Relaxed structures from a DFT study of the reaction O-BCl2* + H2O → O-BCl(OH)* + HCl (co-reactant's ligand exchange; following O-H* + BCl3 → O-BCl2* + HCl; the grafted B is bonded to one O and one OH of the surface) on amorphous InGaZnO4 with 6.9 OH per nm²

They can include metastable forms and reference structures, such as a clean host or a free molecule. Learned potentials proposed many of the starting structures, and made any amorphous part.

A slab (BClGa12H14In12O56Zn12), relaxed in r2SCAN+rVV10 with the first 49 atoms held:
108
Lattice="10.829 0 0 0.3179 10.7511 0 0 0 27.5" pbc="T T F"
H 6.159 1.301 6.038
H 9.985 6.903 6
O 6.706 1.677 6.732
H 1.832 8.44 6.737
O 10.09 6.826 6.95
O 8.868 9.608 7.05
H 6.772 5.285 7.134
O 2.513 8.651 7.381
H 3.297 10.146 7.561
Zn 3.717 7.121 7.902
Zn 6.086 3.032 8.03
O 6.423 4.947 7.963
O 2.601 5.678 8.016
In 7.698 0.346 8.124
Zn 0.766 6.134 8.088
Ga 9.493 8.29 8.071
O 3.888 10.652 8.162
O 5.386 7.717 8.442
O 4.489 2.702 9.114
O 0.259 7.92 9.051
O 1.716 3.176 9.243
Zn 1.709 9.127 9.236
Ga 4.83 9.322 9.173
O 7.258 2.042 9.269
In 2.622 1.39 9.402
H 9.552 5.044 9.396
O 10.501 5.272 9.447
O 8.415 7.617 9.45
O 6.345 10.305 9.376
In 3.377 4.463 9.578
In 6.727 6.307 9.645
O 9.246 10.39 9.787
O 0.994 0.127 9.881
O 3.435 8.628 10.243
In 5.629 1.426 10.6
O 8.09 4.944 10.619
O 4.987 5.459 10.582
Ga 10.218 0.599 10.681
O 9.913 2.411 10.734
Zn 8.079 2.971 10.749
In 10.23 7.105 10.838
In 7.68 9.351 10.783
In 0.573 3.853 10.89
O 3.678 0.929 11.12
O 2.184 5.177 11.183
Zn 4.381 7.154 11.381
O 6.286 7.765 11.385
O 6.467 2.804 11.964
Zn 2.419 8.978 11.968
O 0.56 8.514 11.875
O 6.592 0.077 11.975
O 1.551 2.352 12.099
O 10.393 5.539 12.206
Zn 5.658 4.564 12.309
Ga 8.675 4.974 12.437
O 9.965 0.353 12.528
O 8.759 8.309 12.471
Ga 2.903 1.193 12.872
O 3.311 7.314 12.907
Ga 7.095 7.529 13.059
Ga 10.268 9.345 13.068
O 8.895 3.302 13.208
O 7.178 5.711 13.212
In 2.307 5.415 13.285
O 3.072 10.097 13.324
In 10.77 2.22 13.433
In 6.566 1.28 13.597
O 4.255 4.583 13.681
O 4.467 1.634 13.876
O 6.052 8.426 14.241
Zn 4.135 8.591 14.165
O 1.629 1.333 14.449
O 0.951 4.061 14.493
Ga 4.706 3.211 14.795
O 1.324 6.593 14.821
O 10.783 9.598 14.824
O 7.485 0.028 15.034
O 6.602 2.941 15.023
Ga 8.401 3.398 15.025
Zn 1.921 10.255 15.128
H 1.885 7.253 15.287
O 9.763 2.148 15.434
O 9.119 4.998 15.528
Zn 9.281 0.33 15.64
Ga 6.967 9.246 15.634
Ga 0.225 5.34 15.743
O 2.915 8.642 15.713
O 8.344 8.075 15.946
In 1.377 2.485 16.14
Zn 10.351 8.393 16.241
O 3.561 3.081 16.273
H 3.405 8.772 16.535
Ga 8.529 6.37 16.66
O 1.211 0.526 16.904
H 3.644 3.8 16.91
O 5.678 9.468 16.891
O 10.369 6.67 16.973
O 0.983 4.257 17.16
H 5.642 10.368 17.228
O 10.219 10.219 17.401
O 7.196 5.756 17.671
B 0.4 0.108 17.961
H 0.464 4.173 17.97
H 6.699 6.466 18.088
H 9.604 10.134 18.142
Cl 10.563 1.759 18.874
O 1.179 9.91 18.88
H 1.99 10.186 19.31
